Relaxed structures from a DFT study of the aqueous equilibrium [VF5(H2O)] + F⁻ ⇌ [VF6]⁻ + H2O

They can include metastable forms and fragments. Learned potentials proposed many of the starting structures.

A dissolved species (5 F, 2 H, 1 O and 1 V atoms, singlet), relaxed in B3LYP-D4 in a continuum of water:
9
pbc="F F F"
V 0.149 -0.209 -0.651
F -1.552 -0.342 -1.088
F 0.705 -0.715 -2.201
F 0.052 -1.778 0.13
F 1.782 -0.009 -0.019
F 0.065 1.521 -0.939
O -0.543 0.404 1.246
H -0.321 1.31 1.525
H -0.336 -0.181 1.997

A dissolved species (6 F and 1 V atoms, charge -1, singlet), relaxed in B3LYP-D4 in a continuum of water:
7
pbc="F F F"
V 0 0 0
F 0.307 -1.754 -0.119
F 0.812 0.251 -1.569
F -0.307 1.754 0.119
F -1.56 -0.217 -0.841
F 1.559 0.217 0.842
F -0.812 -0.251 1.569

A dissolved species with 12 outer waters (6 F, 24 H, 12 O and 1 V atoms, charge -1, singlet), relaxed in B3LYP-D4 in a continuum of water:
43
pbc="F F F"
V -2.269 -0.476 2.135
F -0.708 -0.536 3.004
F -2.364 1.28 2.449
F -3.842 -0.41 1.271
F -1.43 -0.159 0.606
F -3.132 -0.805 3.652
F -2.165 -2.235 1.82
O -2.576 0.5 -3.164
H -1.656 0.331 -2.866
H -3.056 0.802 -2.365
O 1.681 -1.109 1.503
H 1.659 -0.376 0.822
H 1.058 -0.829 2.195
O 0.098 -0.063 -2.454
H 0.594 0.117 -3.267
H 0.086 -1.054 -2.374
O 4.269 -1.609 2.162
H 3.307 -1.445 1.987
H 4.313 -2.509 2.519
O 5.394 -1.329 -0.309
H 5.002 -1.488 0.588
H 5.084 -2.07 -0.852
O -0.046 -2.749 -2.156
H 0.078 -2.953 -1.192
H 0.656 -3.24 -2.61
O 4.277 1.036 -1.129
H 4.395 1.11 -2.088
H 4.696 0.172 -0.883
O -2.082 3.136 0.16
H -1.928 2.701 1.014
H -2.78 2.58 -0.259
O 0.254 -3.235 0.501
H 0.803 -2.489 0.848
H -0.616 -3.097 0.913
O -2.97 5.725 0.518
H -3.692 5.69 1.162
H -2.68 4.786 0.417
O 1.642 0.841 -0.327
H 1.106 0.538 -1.096
H 2.565 0.928 -0.663
O -4.005 1.433 -0.905
H -4.133 0.769 -0.203
H -4.888 1.791 -1.085

A dissolved species with 12 outer waters (6 F, 24 H, 12 O and 1 V atoms, charge -1, singlet), relaxed in B3LYP-D4 in a continuum of water:
43
pbc="F F F"
V 0.707 -3.886 -0.046
F -0.504 -5.129 -0.395
F 1.2 -3.859 -1.771
F 1.925 -2.607 0.296
F -0.499 -2.608 -0.407
F 1.925 -5.128 0.287
F 0.227 -3.858 1.664
O -0.365 3.496 -0.925
H -0.571 3.343 0.032
H -1.086 4.057 -1.25
O 3.263 0.024 -2.553
H 2.753 0.163 -1.716
H 3.247 0.882 -3.003
O 1.106 1.062 2.297
H 0.704 0.248 2.686
H 1.389 0.781 1.397
O -0.905 2.789 1.671
H -0.167 2.193 1.964
H -1.06 3.428 2.403
O -2.647 0.967 0.522
H -2.056 0.824 -0.253
H -2.151 1.642 1.042
O 1.72 0.151 -0.278
H 1.735 -0.803 -0.08
H 0.83 0.319 -0.688
O -0.085 -1.23 3.311
H 0.443 -2.012 3.086
H -0.891 -1.315 2.739
O 1.569 -1.788 -3.763
H 1.463 -2.497 -3.105
H 2.206 -1.153 -3.352
O -2.238 -1.482 1.639
H -1.788 -1.942 0.911
H -2.424 -0.577 1.274
O -0.658 0.791 -1.398
H -0.727 0.451 -2.324
H -0.558 1.771 -1.442
O -0.725 -0.315 -3.896
H -1.473 -0.922 -4
H 0.079 -0.896 -3.871
O -1.361 4.592 3.743
H -2.263 4.515 4.093
H -1.291 5.518 3.458
